Relaxed structures from a DFT study of CoCp2 adsorbed on Si(111), with one H on each top Si atom

They can include metastable forms and reference structures, such as a clean host or a free molecule. Learned potentials proposed many of the starting structures, and made any amorphous part.

A slab (C10CoH28Si54, net moment 1 μB), relaxed in r2SCAN+rVV10 with the first 27 atoms held:
93
Lattice="11.531 0 0 -5.7655 9.9862 0 0 0 31" pbc="T T F"
H 1.922 1.11 5
H 5.766 1.11 5
H 9.609 1.11 5
H 0 4.438 5
H 3.844 4.438 5
H 7.687 4.438 5
H -1.922 7.767 5
H 1.922 7.767 5
H 5.766 7.767 5
Si 1.922 1.11 6.496
Si 5.766 1.11 6.496
Si 9.609 1.11 6.496
Si 0 4.438 6.496
Si 3.844 4.438 6.496
Si 7.687 4.438 6.496
Si -1.922 7.767 6.496
Si 1.922 7.767 6.496
Si 5.766 7.767 6.496
Si 0 0 7.28
Si 3.844 0 7.28
Si 7.687 0 7.28
Si -1.922 3.329 7.28
Si 1.922 3.329 7.28
Si 5.766 3.329 7.28
Si -3.844 6.657 7.28
Si 0 6.657 7.28
Si 3.844 6.657 7.28
Si 0.001 0 9.629
Si -1.92 3.328 9.629
Si 1.923 3.328 9.629
Si 5.767 3.328 9.629
Si -3.842 6.658 9.627
Si 0 6.657 9.627
Si 3.845 6.657 9.629
Si -1.921 9.985 9.627
Si 1.923 9.985 9.629
Si 0.003 2.218 10.414
Si 3.847 2.215 10.411
Si 7.691 2.217 10.41
Si -1.92 5.547 10.409
Si 1.923 5.548 10.408
Si 5.771 5.548 10.411
Si -3.841 8.875 10.411
Si 0.002 8.875 10.41
Si 3.846 8.875 10.414
Si 0.004 2.216 12.767
Si 3.846 2.213 12.762
Si 7.694 2.216 12.76
Si -1.919 5.55 12.759
Si 1.922 5.548 12.758
Si 5.773 5.55 12.762
Si -3.84 8.875 12.762
Si 0 8.874 12.76
Si 3.849 8.875 12.766
Si 1.925 1.105 13.529
Si 5.774 1.106 13.52
Si 9.614 1.107 13.529
Si 0.001 4.437 13.519
Si 3.848 4.437 13.502
Si 7.695 4.433 13.519
Si -1.919 7.766 13.527
Si 1.924 7.767 13.519
Si 5.772 7.767 13.528
H 1.926 1.098 15.025
H 5.786 1.099 15.018
H 9.611 1.108 15.026
H -0.007 4.447 15.017
H 3.847 4.44 14.995
H 7.708 4.426 15.017
H -1.917 7.764 15.023
H 1.911 7.769 15.018
H 5.778 7.77 15.025
H 4.16 2.336 16.347
H 5.838 5.216 16.344
H 1.841 3.704 16.394
H 3.509 6.566 16.398
C 3.621 2.626 17.237
C 5.323 5.541 17.235
C 2.382 3.359 17.262
C 4.077 6.262 17.265
Co 3.866 4.438 18.217
C 4.009 2.37 18.568
C 2.002 3.542 18.609
C 5.739 5.327 18.565
C 3.734 6.502 18.613
H 4.908 1.867 18.887
H 6.619 4.79 18.881
H 1.132 4.074 18.961
H 2.845 6.998 18.968
C 3.047 3.002 19.42
C 4.719 5.854 19.42
H 3.081 3.023 20.498
H 4.72 5.812 20.499

A slab (C10CoH28Si54, net moment 1 μB), relaxed in r2SCAN+rVV10 with the first 27 atoms held:
93
Lattice="11.531 0 0 -5.7655 9.9862 0 0 0 31" pbc="T T F"
H 1.922 1.11 5
H 5.766 1.11 5
H 9.609 1.11 5
H 0 4.438 5
H 3.844 4.438 5
H 7.687 4.438 5
H -1.922 7.767 5
H 1.922 7.767 5
H 5.766 7.767 5
Si 1.922 1.11 6.496
Si 5.766 1.11 6.496
Si 9.609 1.11 6.496
Si 0 4.438 6.496
Si 3.844 4.438 6.496
Si 7.687 4.438 6.496
Si -1.922 7.767 6.496
Si 1.922 7.767 6.496
Si 5.766 7.767 6.496
Si 0 0 7.28
Si 3.844 0 7.28
Si 7.687 0 7.28
Si -1.922 3.329 7.28
Si 1.922 3.329 7.28
Si 5.766 3.329 7.28
Si -3.844 6.657 7.28
Si 0 6.657 7.28
Si 3.844 6.657 7.28
Si 3.845 0 9.629
Si 7.689 0 9.629
Si -1.921 3.328 9.629
Si 1.924 3.328 9.629
Si 5.767 3.328 9.629
Si -3.843 6.656 9.627
Si 0.002 6.657 9.629
Si 3.846 6.656 9.628
Si -5.764 9.984 9.627
Si 0.003 2.215 10.408
Si 3.847 2.218 10.415
Si 7.691 2.218 10.415
Si -1.92 5.547 10.412
Si 1.927 5.547 10.412
Si 5.769 5.546 10.412
Si -3.84 8.874 10.41
Si 0.003 8.876 10.41
Si 3.847 8.874 10.41
Si 0.004 2.213 12.757
Si 3.849 2.218 12.767
Si 7.691 2.218 12.767
Si -1.921 5.546 12.763
Si 1.93 5.546 12.764
Si 5.77 5.545 12.763
Si -3.842 8.872 12.76
Si 0.004 8.878 12.76
Si 3.85 8.872 12.761
Si 1.927 1.104 13.52
Si 5.771 1.107 13.529
Si 9.615 1.104 13.52
Si 0.006 4.433 13.505
Si 3.852 4.436 13.53
Si 7.691 4.436 13.53
Si -1.915 7.767 13.519
Si 1.926 7.768 13.519
Si 5.771 7.762 13.527
H 1.924 1.092 15.018
H 5.773 1.103 15.026
H 9.621 1.092 15.018
H 0.006 4.423 14.999
H 3.858 4.437 15.026
H 7.69 4.438 15.027
H -1.915 7.779 15.017
H 1.927 7.781 15.018
H 5.773 7.764 15.024
H 1.662 5.768 16.349
H 1.718 3.077 16.433
H -1.621 5.771 16.378
H -1.666 3.079 16.45
C 1.696 5.168 17.247
C -1.678 3.732 17.308
C 1.74 3.734 17.288
C -1.639 5.167 17.273
Co 0.036 4.491 18.247
C 1.732 3.348 18.642
C -1.684 5.658 18.607
C 1.757 5.665 18.578
C -1.65 3.34 18.66
H -1.665 6.694 18.904
H 1.741 6.703 18.871
H 1.711 2.337 19.018
H 9.912 2.328 19.031
C 1.707 4.544 19.443
C -1.617 4.533 19.466
H -1.574 4.559 20.544
H 1.68 4.575 20.521

A slab (C10CoH28Si54, net moment 1 μB), relaxed in r2SCAN+rVV10 with the first 27 atoms held:
93
Lattice="11.531 0 0 -5.7655 9.9862 0 0 0 31" pbc="T T F"
H 1.922 1.11 5
H 5.766 1.11 5
H 9.609 1.11 5
H 0 4.438 5
H 3.844 4.438 5
H 7.687 4.438 5
H -1.922 7.767 5
H 1.922 7.767 5
H 5.766 7.767 5
Si 1.922 1.11 6.496
Si 5.766 1.11 6.496
Si 9.609 1.11 6.496
Si 0 4.438 6.496
Si 3.844 4.438 6.496
Si 7.687 4.438 6.496
Si -1.922 7.767 6.496
Si 1.922 7.767 6.496
Si 5.766 7.767 6.496
Si 0 0 7.28
Si 3.844 0 7.28
Si 7.687 0 7.28
Si -1.922 3.329 7.28
Si 1.922 3.329 7.28
Si 5.766 3.329 7.28
Si -3.844 6.657 7.28
Si 0 6.657 7.28
Si 3.844 6.657 7.28
Si 0.002 0 9.628
Si 3.844 0 9.628
Si 7.688 0 9.629
Si -1.92 3.33 9.628
Si 1.923 3.328 9.627
Si 5.766 3.33 9.628
Si -3.842 6.658 9.629
Si 0.001 6.658 9.629
Si 3.846 6.658 9.629
Si 0.003 2.218 10.41
Si 3.846 2.218 10.41
Si 7.69 2.22 10.409
Si -1.919 5.548 10.414
Si 1.925 5.545 10.407
Si 5.768 5.548 10.414
Si -3.841 8.876 10.413
Si 0.001 8.877 10.413
Si 3.848 8.877 10.413
Si 0.006 2.218 12.761
Si 3.844 2.218 12.761
Si 7.691 2.224 12.758
Si -1.919 5.549 12.766
Si 1.925 5.544 12.756
Si 5.77 5.549 12.766
Si -3.84 8.876 12.763
Si 0 8.877 12.765
Si 3.851 8.878 12.764
Si 1.927 1.107 13.527
Si 5.771 1.114 13.519
Si 9.613 1.114 13.518
Si 0.005 4.436 13.521
Si 3.848 4.436 13.521
Si 7.692 4.438 13.528
Si -1.92 7.766 13.53
Si 1.927 7.764 13.506
Si 5.773 7.767 13.53
H 1.927 1.109 15.024
H 5.773 1.131 15.017
H 9.613 1.132 15.016
H 0.011 4.428 15.019
H 3.844 4.428 15.019
H 7.693 4.433 15.025
H -1.923 7.765 15.027
H 1.929 7.752 14.999
H 5.778 7.766 15.026
H 0.284 9.149 16.332
H 3.583 9.147 16.317
H 0.262 6.463 16.515
H 3.607 6.46 16.505
C 3.612 8.583 17.237
C 0.243 7.149 17.348
C 3.632 7.148 17.336
C 0.263 8.585 17.252
Co 1.941 7.941 18.259
C 3.663 9.126 18.544
C 0.221 9.125 18.56
C 0.24 6.807 18.714
C 3.647 6.809 18.703
H 6.005 0.185 18.819
H 9.412 0.187 18.801
H 0.265 5.81 19.124
H 3.626 5.812 19.115
C 0.29 8.029 19.466
C 3.602 8.032 19.453
H 0.329 8.101 20.542
H 3.571 8.106 20.529

A slab (C10CoH28Si54, net moment 1 μB), relaxed in r2SCAN+rVV10 with the first 27 atoms held:
93
Lattice="11.531 0 0 -5.7655 9.9862 0 0 0 31" pbc="T T F"
H 1.922 1.11 5
H 5.766 1.11 5
H 9.609 1.11 5
H 0 4.438 5
H 3.844 4.438 5
H 7.687 4.438 5
H -1.922 7.767 5
H 1.922 7.767 5
H 5.766 7.767 5
Si 1.922 1.11 6.496
Si 5.766 1.11 6.496
Si 9.609 1.11 6.496
Si 0 4.438 6.496
Si 3.844 4.438 6.496
Si 7.687 4.438 6.496
Si -1.922 7.767 6.496
Si 1.922 7.767 6.496
Si 5.766 7.767 6.496
Si 0 0 7.28
Si 3.844 0 7.28
Si 7.687 0 7.28
Si -1.922 3.329 7.28
Si 1.922 3.329 7.28
Si 5.766 3.329 7.28
Si -3.844 6.657 7.28
Si 0 6.657 7.28
Si 3.844 6.657 7.28
Si 0.001 -0.001 9.629
Si -1.921 3.327 9.629
Si 1.922 3.328 9.629
Si 5.766 3.328 9.629
Si -3.843 6.657 9.629
Si 0.002 6.657 9.627
Si 3.845 6.657 9.627
Si -1.921 9.985 9.629
Si 1.924 9.985 9.627
Si 0.002 2.217 10.415
Si 3.846 2.217 10.41
Si 7.69 2.215 10.412
Si -1.918 5.547 10.409
Si 1.925 5.546 10.41
Si 5.767 5.547 10.411
Si -3.841 8.875 10.415
Si 0.004 8.875 10.41
Si 3.847 8.875 10.412
Si 0.003 2.215 12.767
Si 3.844 2.215 12.76
Si 7.692 2.213 12.763
Si -1.916 5.547 12.76
Si 1.926 5.549 12.761
Si 5.766 5.549 12.762
Si -3.842 8.874 12.767
Si 0.007 8.874 12.76
Si 3.847 8.874 12.762
Si 1.926 1.106 13.529
Si 5.767 1.106 13.519
Si 9.614 1.104 13.529
Si 0.007 4.437 13.52
Si 3.846 4.433 13.52
Si 7.692 4.436 13.506
Si -1.914 7.766 13.52
Si 1.928 7.765 13.527
Si 5.768 7.766 13.529
H 1.931 1.108 15.026
H 5.757 1.099 15.017
H 9.614 1.097 15.026
H 0.017 4.446 15.019
H 3.838 4.427 15.018
H 7.694 4.438 14.999
H -1.9 7.769 15.018
H 1.927 7.764 15.023
H 5.765 7.766 15.026
H 7.336 2.345 16.406
H -1.821 3.618 16.396
H 5.713 5.189 16.422
H -3.508 6.574 16.402
C 7.9 2.631 17.281
C 9.171 3.291 17.272
C 6.254 5.524 17.295
C 7.473 6.276 17.28
Co 7.694 4.424 18.253
C 7.534 2.357 18.633
C -2.001 3.529 18.614
C 5.841 5.346 18.649
C -3.661 6.458 18.62
H 6.632 1.866 18.959
H -1.124 4.056 18.955
H 4.959 4.823 18.98
H -2.755 6.939 18.956
C 8.509 2.963 19.458
C 6.867 5.869 19.469
H 8.501 2.992 20.537
H 6.896 5.843 20.548

A slab (C10CoH28Si54, net moment 1 μB), relaxed in r2SCAN+rVV10 with the first 27 atoms held:
93
Lattice="11.531 0 0 -5.7655 9.9862 0 0 0 31" pbc="T T F"
H 1.922 1.11 5
H 5.766 1.11 5
H 9.609 1.11 5
H 0 4.438 5
H 3.844 4.438 5
H 7.687 4.438 5
H -1.922 7.767 5
H 1.922 7.767 5
H 5.766 7.767 5
Si 1.922 1.11 6.496
Si 5.766 1.11 6.496
Si 9.609 1.11 6.496
Si 0 4.438 6.496
Si 3.844 4.438 6.496
Si 7.687 4.438 6.496
Si -1.922 7.767 6.496
Si 1.922 7.767 6.496
Si 5.766 7.767 6.496
Si 0 0 7.28
Si 3.844 0 7.28
Si 7.687 0 7.28
Si -1.922 3.329 7.28
Si 1.922 3.329 7.28
Si 5.766 3.329 7.28
Si -3.844 6.657 7.28
Si 0 6.657 7.28
Si 3.844 6.657 7.28
Si 0 -0.001 9.627
Si 3.845 -0.001 9.629
Si 7.688 0 9.627
Si -1.922 3.327 9.627
Si 1.923 3.327 9.629
Si 5.766 3.328 9.629
Si -3.843 6.656 9.629
Si 0.001 6.656 9.629
Si 3.845 6.656 9.629
Si 0.002 2.218 10.409
Si 3.846 2.217 10.415
Si 7.689 2.217 10.412
Si -1.919 5.544 10.411
Si 1.925 5.546 10.411
Si 5.768 5.546 10.415
Si -3.843 8.876 10.41
Si 0.004 8.875 10.412
Si 3.845 8.875 10.411
Si 0 2.216 12.759
Si 3.848 2.217 12.767
Si 7.689 2.216 12.762
Si -1.921 5.542 12.762
Si 1.928 5.544 12.761
Si 5.769 5.544 12.767
Si -3.843 8.875 12.76
Si 0.004 8.877 12.763
Si 3.845 8.877 12.761
Si 1.923 1.108 13.52
Si 5.771 1.108 13.53
Si 9.611 1.108 13.526
Si 0.007 4.434 13.519
Si 3.848 4.435 13.53
Si 7.691 4.431 13.528
Si -1.918 7.763 13.509
Si 1.927 7.762 13.52
Si 5.767 7.765 13.521
H 1.91 1.111 15.018
H 5.776 1.108 15.027
H 9.615 1.109 15.023
H 0.018 4.427 15.017
H 3.846 4.437 15.026
H 7.693 4.424 15.025
H -1.921 7.763 15.002
H 1.937 7.757 15.019
H 5.759 7.774 15.019
H -1.585 5.647 16.414
H -3.959 6.915 16.411
H 0.053 8.533 16.447
H -2.267 9.895 16.416
C -2.155 5.937 17.284
C -3.41 6.588 17.28
C -0.504 8.864 17.311
C -1.714 9.594 17.291
Co -1.946 7.739 18.271
C -3.752 6.848 18.639
C -2.136 9.743 18.645
C -1.768 5.705 18.652
C -0.124 8.649 18.682
H 2.715 0.228 18.971
H -0.858 5.222 18.972
H 6.899 7.375 18.975
H 0.758 8.123 19.013
C -2.77 6.239 19.487
C -1.116 9.219 19.506
H -2.764 6.258 20.565
H -1.145 9.198 20.584
